Relaxed structures from a DFT study of these cases:
- (1,3-cyclohexadiene)(p-cymene)ruthenium adsorbed on a full inhibitor layer of acetic acid (bound by AcOH + NH2* → C2H3O2* + NH3; 4.3 per nm²) on amorphous Si3N4 with 4.3 NH2 and 4.3 NH per nm²
- the reaction N-H* + Ru(cymene)(chd) → N-Ru(cymene)(chd·H)* (Ru(cymene)(chd) = (1,3-cyclohexadiene)(p-cymene)ruthenium) at a full inhibitor layer of acetic acid (bound by AcOH + NH2* → C2H3O2* + NH3; 4.3 per nm²) on amorphous Si3N4 with 4.3 NH2 and 4.3 NH per nm²
- the reaction [C2H3O2]* + Ru(cymene)(chd) → [C2H3O2]Ru(cymene)* + chd (Ru(cymene)(chd) = (1,3-cyclohexadiene)(p-cymene)ruthenium) at a full inhibitor layer of acetic acid (bound by AcOH + NH2* → C2H3O2* + NH3; 4.3 per nm²) on amorphous Si3N4 with 4.3 NH2 and 4.3 NH per nm²
- (1,3-cyclohexadiene)(p-cymene)ruthenium adsorbed on a full inhibitor layer of acetic acid (bound by AcOH + NH2* → C2H3O2* + NH3; 4.3 per nm²), less one molecule per cell, on amorphous Si3N4 with 4.3 NH2 and 4.3 NH per nm²
- the reaction N-H* + Ru(cymene)(chd) → N-Ru(cymene)(chd·H)* (Ru(cymene)(chd) = (1,3-cyclohexadiene)(p-cymene)ruthenium) at a full inhibitor layer of acetic acid (bound by AcOH + NH2* → C2H3O2* + NH3; 4.3 per nm²), less one molecule per cell, on amorphous Si3N4 with 4.3 NH2 and 4.3 NH per nm²
- the reaction [C2H3O2]* + Ru(cymene)(chd) → [C2H3O2]Ru(cymene)* + chd (Ru(cymene)(chd) = (1,3-cyclohexadiene)(p-cymene)ruthenium) at a full inhibitor layer of acetic acid (bound by AcOH + NH2* → C2H3O2* + NH3; 4.3 per nm²), less one molecule per cell, on amorphous Si3N4 with 4.3 NH2 and 4.3 NH per nm²

They can include metastable forms and reference structures, such as a clean host or a free molecule. Learned potentials proposed many of the starting structures, and made any amorphous part.

A slab (C8H32N42O8Si31), relaxed in r2SCAN+rVV10 with the first 39 atoms held:
121
Lattice="10.7284 0 0 0.5929 10.8538 0 0 0 25" pbc="T T F"
H 2.188 4.547 6
H 5.754 2.33 6.18
H 10.494 4.261 6.169
H 3.997 7.335 6.398
H 6.981 8.052 6.418
H 3.483 2.948 6.589
H 6.258 10.457 6.727
H 5.228 4.859 6.786
Si 1.007 4.577 6.898
H 1.956 8.568 7.009
H 10.335 1.802 7.179
N 3.734 6.919 7.282
Si 5.192 1.868 7.478
N 3.711 2.662 7.536
N 8.811 6.255 7.483
H 2.967 10.382 7.474
N 5.474 0.144 7.553
H 8.732 0.884 7.606
H 11.187 8.916 7.608
N 0.959 6.191 7.706
Si 7.428 7.49 7.714
N 8.138 0.096 7.828
Si 4.791 5.75 7.882
Si 2.231 7.385 7.867
N 10.335 8.554 8.019
N 1.193 3.546 8.275
Si 10.277 6.88 8.401
N 3.258 10.443 8.433
Si 10.619 2.415 8.501
N 6.178 6.616 8.522
Si 6.697 0.455 8.707
N 6.376 2.136 8.839
Si 2.889 3.427 8.774
Si 9.291 9.658 8.783
Si 8.696 4.95 8.914
N 7.897 8.588 8.904
N 9.094 3.269 8.985
N 3.942 4.813 9.137
N 2.371 7.853 9.543
Si 2.258 0.795 9.617
N 0.538 1.146 9.573
Si 3.479 9.262 9.638
Si 7.491 3.032 9.84
N 9.798 5.961 9.781
N 7.273 4.741 9.89
N 3.089 2.26 9.987
N 4.977 8.642 10.025
Si 6.635 8.919 10.034
Si 6.422 6.2 10.214
N 7.107 10.529 10.34
N 9.648 10.52 10.315
Si 3.938 5.087 10.83
N 3.403 10.56 10.815
Si 10.518 0.278 10.913
Si 1.969 7.066 11.102
N 7.04 7.59 11.083
N 5.012 6.289 11.241
N 2.31 5.34 11.278
Si 10.037 5.744 11.441
N 7.752 2.46 11.468
Si 8.43 10.317 11.507
Si 3.665 2.45 11.606
N 4.662 3.791 11.639
Si 4.702 7.943 11.636
N 0.946 9.694 11.64
N 11.109 7.054 11.726
N 10.528 4.103 11.78
N 3.032 7.995 12.142
N 4.735 1.252 12.184
N 10.468 1.373 12.287
Si 9.407 2.794 12.309
Si 1.439 4.224 12.303
Si 4.354 10.707 12.272
Si 10.637 8.554 12.428
N 8.956 8.844 12.37
Si 6.436 1.707 12.492
N 2.219 2.694 12.541
N 8.729 6.014 12.503
Si 7.934 7.486 12.506
H 4.893 4.097 12.582
N 5.258 9.284 12.612
N 7.384 0.36 12.888
Si 2.129 9.355 12.853
Si 1.269 1.409 13.218
H 8.597 5.348 13.26
N 2.911 10.838 13.328
H 5.596 9.165 13.557
H 7.794 10.662 13.714
O 6.24 2.704 13.848
N 9 3.28 13.88
O 1.276 4.888 13.857
O 6.988 7.578 13.89
N 0.873 8.733 13.877
H 8.082 3.242 14.285
O 3.469 5.07 14.285
H 9.667 3.776 14.453
H 1.007 7.974 14.53
H 9.343 0.573 14.687
O 0.923 1.947 14.738
C 2.316 5.101 14.671
C 5.782 2.151 15.007
C 6.849 6.745 14.952
O 5.586 0.963 15.117
O 7.563 5.795 15.148
H 4.776 6.936 15.273
C 9.903 0.533 15.624
H 11.12 10.493 15.566
C 10.752 1.751 15.738
H 4.855 3.909 15.723
C 5.7 7.157 15.816
H 5.731 8.229 16.016
C 5.583 3.173 16.073
C 1.891 5.343 16.082
H 1.074 6.065 16.12
H 6.515 3.719 16.24
H 9.224 0.477 16.47
H 1.485 4.405 16.474
O 10.711 2.548 16.639
H 2.731 5.675 16.686
H 5.712 6.592 16.744
H 5.244 2.694 16.987

A slab (C8H32N42O8Si31), relaxed in r2SCAN+rVV10 with the first 39 atoms held:
121
Lattice="10.7284 0 0 0.5929 10.8538 0 0 0 25" pbc="T T F"
H 2.188 4.547 6
H 5.754 2.33 6.18
H 10.494 4.261 6.169
H 3.997 7.335 6.398
H 6.981 8.052 6.418
H 3.483 2.948 6.589
H 6.258 10.457 6.727
H 5.228 4.859 6.786
Si 1.007 4.577 6.898
H 1.956 8.568 7.009
H 10.335 1.802 7.179
N 3.734 6.919 7.282
Si 5.192 1.868 7.478
N 3.711 2.662 7.536
N 8.811 6.255 7.483
H 2.967 10.382 7.474
N 5.474 0.144 7.553
H 8.732 0.884 7.606
H 11.187 8.916 7.608
N 0.959 6.191 7.706
Si 7.428 7.49 7.714
N 8.138 0.096 7.828
Si 4.791 5.75 7.882
Si 2.231 7.385 7.867
N 10.335 8.554 8.019
N 1.193 3.546 8.275
Si 10.277 6.88 8.401
N 3.258 10.443 8.433
Si 10.619 2.415 8.501
N 6.178 6.616 8.522
Si 6.697 0.455 8.707
N 6.376 2.136 8.839
Si 2.889 3.427 8.774
Si 9.291 9.658 8.783
Si 8.696 4.95 8.914
N 7.897 8.588 8.904
N 9.094 3.269 8.985
N 3.942 4.813 9.137
N 2.371 7.853 9.543
Si 2.26 0.796 9.614
N 0.539 1.14 9.564
Si 3.48 9.262 9.637
Si 7.493 3.032 9.833
N 9.801 5.959 9.785
N 7.271 4.741 9.885
N 3.085 2.263 9.992
N 4.977 8.644 10.029
Si 6.637 8.918 10.037
Si 6.421 6.199 10.214
N 7.107 10.53 10.344
N 9.646 10.513 10.317
Si 3.932 5.092 10.829
N 3.407 10.562 10.812
Si 10.522 0.265 10.902
Si 1.96 7.074 11.106
N 7.043 7.587 11.081
N 5.008 6.292 11.235
N 2.3 5.344 11.275
Si 10.028 5.75 11.449
N 7.765 2.457 11.453
Si 8.428 10.322 11.514
Si 3.666 2.452 11.611
N 4.657 3.796 11.634
Si 4.697 7.941 11.639
N 0.95 9.683 11.631
N 11.103 7.057 11.746
N 10.52 4.111 11.807
N 3.028 7.997 12.148
N 4.74 1.256 12.189
N 10.48 1.366 12.269
Si 9.414 2.776 12.297
Si 1.44 4.228 12.303
Si 4.364 10.706 12.263
Si 10.63 8.565 12.442
N 8.947 8.847 12.379
Si 6.442 1.724 12.487
N 2.214 2.699 12.545
N 8.711 6.004 12.503
Si 7.927 7.483 12.509
H 4.911 4.102 12.57
N 5.265 9.283 12.61
N 7.395 0.382 12.891
Si 2.127 9.359 12.857
Si 1.278 1.393 13.193
H 8.602 5.324 13.254
N 2.926 10.837 13.32
H 5.567 9.153 13.565
H 7.842 10.704 13.737
O 6.248 2.768 13.795
N 9.007 3.305 13.875
O 1.32 4.892 13.872
O 6.937 7.528 13.865
N 0.856 8.783 13.886
O 3.515 5.274 14.158
H 9.806 3.627 14.406
H 8.422 2.729 14.459
C 2.378 5.299 14.58
H 0.945 8.088 14.612
O 0.735 1.753 14.735
C 5.863 2.284 15.003
C 7.122 6.968 15.085
O 5.742 1.1 15.216
O 8.146 6.428 15.42
H 5.06 6.622 15.421
H 4.875 4.038 15.631
O 2.656 2.454 15.682
C 1.488 2.169 15.771
C 5.894 7.115 15.928
C 5.667 3.381 15.995
C 2.018 5.773 15.958
H 5.643 8.173 16.028
H 6.582 3.977 16.06
H 0.952 5.962 16.061
H 2.597 6.664 16.202
H 2.312 4.987 16.659
H 10.613 3 16.897
H 6.056 6.677 16.909
C 0.675 2.257 17.028
H 5.398 2.966 16.961
H 0.183 1.303 17.217
H 1.308 2.534 17.866

A slab (C24H54N42O8RuSi31), relaxed in r2SCAN+rVV10 with the first 39 atoms held:
160
Lattice="10.7284 0 0 0.5929 10.8538 0 0 0 30" pbc="T T F"
H 2.188 4.547 6
H 5.754 2.33 6.18
H 10.494 4.261 6.169
H 3.997 7.335 6.398
H 6.981 8.052 6.417
H 3.483 2.948 6.589
H 6.258 10.457 6.727
H 5.228 4.859 6.786
Si 1.007 4.577 6.898
H 1.956 8.568 7.009
H 10.335 1.802 7.178
N 3.734 6.919 7.282
Si 5.192 1.868 7.478
N 3.711 2.662 7.536
N 8.811 6.255 7.483
H 2.967 10.382 7.474
N 5.474 0.144 7.553
H 8.732 0.884 7.606
H 11.187 8.916 7.608
N 0.959 6.191 7.706
Si 7.428 7.49 7.714
N 8.138 0.096 7.828
Si 4.791 5.75 7.882
Si 2.231 7.385 7.867
N 10.335 8.554 8.019
N 1.193 3.546 8.275
Si 10.277 6.88 8.401
N 3.258 10.443 8.433
Si 10.619 2.415 8.501
N 6.178 6.616 8.522
Si 6.697 0.455 8.707
N 6.376 2.136 8.839
Si 2.889 3.427 8.774
Si 9.291 9.658 8.783
Si 8.696 4.95 8.914
N 7.897 8.588 8.904
N 9.094 3.269 8.985
N 3.942 4.813 9.137
N 2.371 7.853 9.543
Si 2.252 0.793 9.614
N 0.534 1.141 9.574
Si 3.473 9.262 9.638
Si 7.486 3.034 9.837
N 9.803 5.965 9.792
N 7.275 4.744 9.894
N 3.083 2.257 9.979
N 4.973 8.645 10.028
Si 6.632 8.918 10.032
Si 6.419 6.201 10.214
N 7.111 10.526 10.338
N 9.649 10.513 10.315
Si 3.935 5.091 10.828
N 3.388 10.557 10.815
Si 10.524 0.253 10.914
Si 1.96 7.079 11.107
N 7.045 7.589 11.082
N 2.297 5.343 11.248
N 5.008 6.295 11.237
N 7.739 2.459 11.466
Si 10.043 5.756 11.46
Si 8.436 10.303 11.504
Si 3.671 2.451 11.587
N 4.673 3.788 11.615
Si 4.69 7.945 11.639
N 0.947 9.673 11.651
N 10.517 4.1 11.798
N 0.387 7.061 11.771
N 4.728 1.24 12.143
N 3.027 8.001 12.15
N 10.464 1.363 12.285
Si 9.389 2.774 12.306
Si 1.44 4.224 12.276
Si 4.344 10.706 12.265
N 8.966 8.843 12.382
Si 6.417 1.685 12.473
N 2.216 2.694 12.519
N 8.75 6.027 12.539
Si 7.941 7.49 12.501
Si 10.65 8.557 12.515
H 4.912 4.099 12.556
N 5.243 9.284 12.618
N 7.362 0.34 12.881
Si 2.115 9.353 12.891
Si 1.271 1.409 13.178
H 8.534 5.296 13.214
N 2.907 10.851 13.331
H 5.683 9.21 13.523
H 7.745 10.627 13.691
O 1.388 4.918 13.833
O 6.177 2.631 13.854
N 8.914 3.256 13.872
O 7.042 7.655 13.915
O 3.621 5.164 13.969
N 0.894 8.749 13.975
H 7.949 3.204 14.162
C 2.514 5.311 14.44
O 6.647 5.496 14.417
H 9.55 3.044 14.623
O 0.713 1.925 14.688
C 6.5 6.666 14.66
H 9.452 9.682 14.774
O 5.303 0.923 15.038
C 5.601 2.094 14.961
H 8.09 1.049 15.364
H 9.834 7.268 15.373
H 4.919 7.855 15.419
C 1.429 2.583 15.617
O 2.633 2.585 15.657
H 4.85 3.936 15.66
H 2.701 6.981 15.671
H 2.7 9.578 15.715
C 2.295 5.974 15.754
C 5.723 7.224 15.807
C 9.457 9.374 15.812
C 5.449 3.109 16.042
H 10.833 4.167 16.024
H 8.5 5.229 16.035
H 1.247 6.059 16.022
Ru 0.905 9.056 15.991
H 2.675 0.316 16.081
C 9.681 8.007 16.16
H 6.431 3.521 16.28
C 8.148 0.857 16.437
H 5.302 6.416 16.4
H 6.374 7.856 16.416
H 2.853 5.44 16.525
C 0.551 3.334 16.571
C 2.806 10.337 16.609
C 8.811 10.253 16.742
H 9.07 1.333 16.782
H 7.314 1.335 16.947
H 4.982 2.658 16.912
H 10.46 2.716 16.932
H 0.432 0.768 17.093
C 8.447 5.168 17.122
H 4.714 9.499 17.206
C 1.466 10.639 17.178
H 1.135 3.714 17.405
H 8.599 4.126 17.412
H 7.435 5.453 17.425
H 10.462 5.82 17.426
C 9.235 7.525 17.443
H 3.479 7.512 17.494
C 3.719 9.654 17.625
C 9.468 6.078 17.81
C 8.338 9.739 17.918
C 1.559 8.398 17.955
C 0.918 9.66 18.049
C 3.075 8.343 18.073
C 8.563 8.383 18.272
H 1.04 7.551 18.396
H 10.698 9.819 18.54
H 3.83 10.339 18.47
H 7.815 10.388 18.614
H 3.33 8.127 19.118
H 8.2 8.035 19.232
C 9.474 5.809 19.313
H 9.797 4.783 19.505
H 8.474 5.916 19.74
H 10.143 6.486 19.846

A slab (C8H32N42O8Si31), relaxed in r2SCAN+rVV10 with the first 39 atoms held:
121
Lattice="10.7284 0 0 0.5929 10.8538 0 0 0 25" pbc="T T F"
H 2.188 4.547 6
H 5.754 2.33 6.18
H 10.494 4.261 6.169
H 3.997 7.335 6.398
H 6.981 8.052 6.418
H 3.483 2.948 6.589
H 6.258 10.457 6.727
H 5.228 4.859 6.786
Si 1.007 4.577 6.898
H 1.956 8.568 7.009
H 10.335 1.802 7.179
N 3.734 6.919 7.282
Si 5.192 1.868 7.478
N 3.711 2.662 7.536
N 8.811 6.255 7.483
H 2.967 10.382 7.474
N 5.474 0.144 7.553
H 8.732 0.884 7.606
H 11.187 8.916 7.608
N 0.959 6.191 7.706
Si 7.428 7.49 7.714
N 8.138 0.096 7.828
Si 4.791 5.75 7.882
Si 2.231 7.385 7.867
N 10.335 8.554 8.019
N 1.193 3.546 8.275
Si 10.277 6.88 8.401
N 3.258 10.443 8.433
Si 10.619 2.415 8.501
N 6.178 6.616 8.522
Si 6.697 0.455 8.707
N 6.376 2.136 8.839
Si 2.889 3.427 8.774
Si 9.291 9.658 8.783
Si 8.696 4.95 8.914
N 7.897 8.588 8.904
N 9.094 3.269 8.985
N 3.942 4.813 9.137
N 2.371 7.853 9.543
Si 2.259 0.794 9.616
N 0.538 1.14 9.564
Si 3.483 9.261 9.635
Si 7.49 3.035 9.839
N 9.798 5.962 9.786
N 7.271 4.743 9.883
N 3.082 2.262 9.992
N 4.978 8.637 10.025
Si 6.638 8.917 10.035
Si 6.421 6.198 10.213
N 7.106 10.529 10.341
N 9.644 10.517 10.316
Si 3.933 5.09 10.83
N 3.411 10.558 10.812
Si 10.517 0.276 10.904
Si 1.965 7.068 11.102
N 7.053 7.582 11.078
N 5.012 6.29 11.241
N 2.302 5.341 11.273
Si 10.041 5.741 11.445
N 7.751 2.482 11.472
Si 8.425 10.316 11.512
Si 3.666 2.452 11.609
N 4.657 3.796 11.634
Si 4.695 7.941 11.637
N 0.955 9.695 11.629
N 11.109 7.057 11.741
N 10.524 4.102 11.803
N 3.029 7.996 12.143
N 4.742 1.256 12.178
N 10.478 1.374 12.271
Si 9.396 2.771 12.322
Si 1.44 4.227 12.312
Si 4.373 10.706 12.261
Si 10.641 8.567 12.431
N 8.96 8.848 12.373
Si 6.44 1.722 12.504
N 8.719 5.998 12.502
Si 7.943 7.486 12.497
N 2.222 2.698 12.556
H 4.895 4.101 12.575
N 5.262 9.277 12.607
Si 2.136 9.363 12.848
N 7.359 0.353 12.875
Si 1.27 1.394 13.187
N 2.933 10.84 13.319
H 8.736 5.468 13.368
H 5.658 9.176 13.53
O 6.208 2.752 13.822
H 7.949 10.75 13.773
N 8.963 3.068 13.937
O 1.315 4.919 13.861
O 7.004 7.567 13.891
N 0.87 8.776 13.882
H 8.111 3.539 14.19
O 3.516 5.231 14.17
H 9.699 3.208 14.612
C 2.374 5.299 14.579
H 0.983 8.044 14.568
O 0.781 1.728 14.736
C 5.762 2.233 14.996
C 6.935 6.765 14.976
O 5.579 1.047 15.146
O 7.718 5.872 15.2
H 4.859 6.872 15.289
H 4.856 4.028 15.645
C 1.611 1.767 15.817
C 5.77 7.125 15.84
C 2.015 5.826 15.937
O 2.378 2.674 16.001
C 5.56 3.287 16.031
H 5.762 8.197 16.043
H 0.94 5.939 16.06
H 2.524 6.776 16.107
H 6.506 3.803 16.21
H 2.155 10.538 16.152
C 1.403 0.6 16.725
H 2.385 5.112 16.674
H 5.8 6.558 16.767
H 5.177 2.84 16.943
H 0.363 0.584 17.058
H 2.078 0.651 17.574

A slab (C18H46N42O8RuSi31), relaxed in r2SCAN+rVV10 with the first 39 atoms held:
146
Lattice="10.7284 0 0 0.5929 10.8538 0 0 0 30" pbc="T T F"
H 2.188 4.547 6
H 5.754 2.33 6.18
H 10.494 4.261 6.169
H 3.997 7.335 6.398
H 6.981 8.052 6.417
H 3.483 2.948 6.589
H 6.258 10.457 6.727
H 5.228 4.859 6.786
Si 1.007 4.577 6.898
H 1.956 8.568 7.009
H 10.335 1.802 7.178
N 3.734 6.919 7.282
Si 5.192 1.868 7.478
N 3.711 2.662 7.536
N 8.811 6.255 7.483
H 2.967 10.382 7.474
N 5.474 0.144 7.553
H 8.732 0.884 7.606
H 11.187 8.916 7.608
N 0.959 6.191 7.706
Si 7.428 7.49 7.714
N 8.138 0.096 7.828
Si 4.791 5.75 7.882
Si 2.231 7.385 7.867
N 10.335 8.554 8.019
N 1.193 3.546 8.275
Si 10.277 6.88 8.401
N 3.258 10.443 8.433
Si 10.619 2.415 8.501
N 6.178 6.616 8.522
Si 6.697 0.455 8.707
N 6.376 2.136 8.839
Si 2.889 3.427 8.774
Si 9.291 9.658 8.783
Si 8.696 4.95 8.914
N 7.897 8.588 8.904
N 9.094 3.269 8.985
N 3.942 4.813 9.137
N 2.371 7.853 9.543
Si 2.257 0.796 9.613
N 0.538 1.145 9.566
Si 3.479 9.261 9.633
Si 7.496 3.024 9.846
N 9.797 5.963 9.787
N 7.275 4.736 9.898
N 3.073 2.266 9.992
N 4.979 8.645 10.024
Si 6.64 8.914 10.036
Si 6.422 6.195 10.213
N 7.109 10.524 10.341
N 9.644 10.54 10.316
Si 3.935 5.091 10.832
N 3.397 10.555 10.806
Si 10.521 0.285 10.906
Si 1.965 7.067 11.099
N 7.049 7.58 11.075
N 5.01 6.294 11.237
N 2.303 5.341 11.273
N 7.765 2.434 11.471
Si 10.034 5.749 11.452
Si 8.43 10.34 11.509
Si 3.667 2.456 11.603
N 4.658 3.799 11.639
Si 4.697 7.945 11.629
N 0.949 9.695 11.615
N 11.109 7.062 11.734
N 10.527 4.101 11.784
N 4.738 1.247 12.129
N 3.029 7.997 12.139
Si 4.367 10.711 12.246
N 10.479 1.372 12.288
Si 9.407 2.79 12.315
Si 1.438 4.23 12.308
Si 10.636 8.57 12.417
N 8.956 8.854 12.354
Si 6.417 1.726 12.51
N 8.746 6.028 12.539
Si 7.938 7.491 12.5
N 2.228 2.705 12.565
H 4.93 4.083 12.579
N 5.263 9.285 12.601
Si 2.135 9.367 12.826
N 7.34 0.342 12.931
Si 1.281 1.396 13.198
H 8.563 5.307 13.241
N 2.928 10.839 13.304
H 7.508 10.501 13.546
H 5.543 9.172 13.566
O 6.211 2.689 13.829
O 1.273 4.927 13.849
N 8.971 3.328 13.862
O 7.003 7.66 13.88
N 0.87 8.787 13.871
O 3.447 5.37 14.181
H 8.11 3.056 14.314
H 9.718 3.499 14.521
H 0.996 8.046 14.547
C 2.297 5.399 14.566
O 0.82 1.815 14.734
C 6.597 6.782 14.825
O 7.045 5.672 14.938
O 5.333 0.812 14.959
C 5.849 2.043 15.064
H 4.584 7.285 15.121
H 9.406 8.151 15.237
H 4.202 3.344 15.416
H 10.559 10.51 15.531
Ru 7.203 0.669 15.747
C 5.52 7.374 15.681
H 3.245 0.737 15.783
C 1.475 1.915 15.919
C 5.122 3.036 15.924
C 1.874 5.938 15.899
H 0.809 6.162 15.92
H 5.713 8.43 15.88
H 5.725 3.931 16.076
H 2.38 10.661 16.083
H 2.472 6.812 16.159
C 2.297 0.738 16.332
C 9.201 8.254 16.303
C 9.783 10.734 16.258
H 8.188 4.097 16.412
H 9.786 1.953 16.462
O 1.315 2.902 16.595
H 2.06 5.158 16.641
H 5.418 6.805 16.603
H 8.366 7.603 16.564
C 8.925 9.676 16.678
C 9.083 1.198 16.774
H 10.08 7.889 16.843
H 4.863 2.584 16.881
H 2.496 0.809 17.399
H 9.62 3.896 17.442
C 8.536 4.033 17.442
C 7.785 10.045 17.406
C 7.983 1.554 17.583
H 7.041 9.295 17.656
C 6.992 0.547 17.821
H 8.326 4.994 17.917
C 7.834 2.918 18.208
H 6.763 3.142 18.245
H 6.092 0.812 18.366
H 9.421 2.613 19.655
C 8.353 2.842 19.651
H 7.838 2.067 20.223
H 8.208 3.797 20.158
